Monoclinic Ag4SiGeSeS5 from first principles

This crystal was built from Ag2GeTe3 (Imm2; itself a constructed crystal) by replacing 50% of the Ge by Si in an ordered pattern, then replacing Te by Se, then replacing 83.3% of the Se by S in an ordered pattern.

Method
Our DFT code relaxed the cell in r2SCAN, with our DFT code's soft PAW datasets, plane waves to 500 eV, Gaussian smearing of 0.1 eV. That geometry also served for the hybrid HSE06 (VASP). A copy was also relaxed with PBEsol (our DFT code).

Computing times, on virtual CPUs of a shared Intel Xeon server
Method | k-points | One run
r2SCAN (our DFT code) | 5×5×4 | 3.3 min on 1 CPU
PBEsol (our DFT code) | 5×5×4 | 3.2 min on 1 CPU
HSE06 (VASP) | 3×3×3 | not given
One run is the wall time to compute the 12-atom cell from scratch, at fixed geometry with those k-points, plus any analysis of its bands, orbitals and charges, which differs between methods.

The formation energy's elemental references include the S8 molecule. The density of states is a broadened average over interpolated bands, and can be 20% or more from the value at the Fermi level itself.

Structure
The crystal is monoclinic, Cm (No. 8), with a = 7.132 Å, b = 11.738 Å, c = 7.156 Å, β = 116.5°. Its sites are Si 2a (0.989, 0, 0.024); Ge 2a (0.474, 0, 0.523); Ag 4b (0.488, 0.3297, 0.488), 4b (0.003, 0.3455, 0.015); S 2a (0.339, 0, 0.152), 4b (0.393, 0.3477, 0.104), 4b (0.383, 0.1569, 0.620); Se 2a (0.860, 0, 0.652).

Properties
Band gap (eV): r2SCAN gives 0.39, HSE06 gives 1.07, PBEsol gives 0.00
Formation energy (eV/atom): r2SCAN gives −0.357, PBEsol gives −0.274
Volume per atom (Å³): r2SCAN gives 22.34, PBEsol gives 21.66
Density of states within 0.4 eV of E_F (states/eV per atom): PBEsol gives 0.11

In r2SCAN the valence edge is mainly S p and Ag d.

Stability
At 0 K, r2SCAN finds no imaginary vibration at the zone centre. Its r2SCAN energy of mixing from Ag4SiGeSe6 and Ag4SiGeS6 in the Cm structure is −7 meV/atom.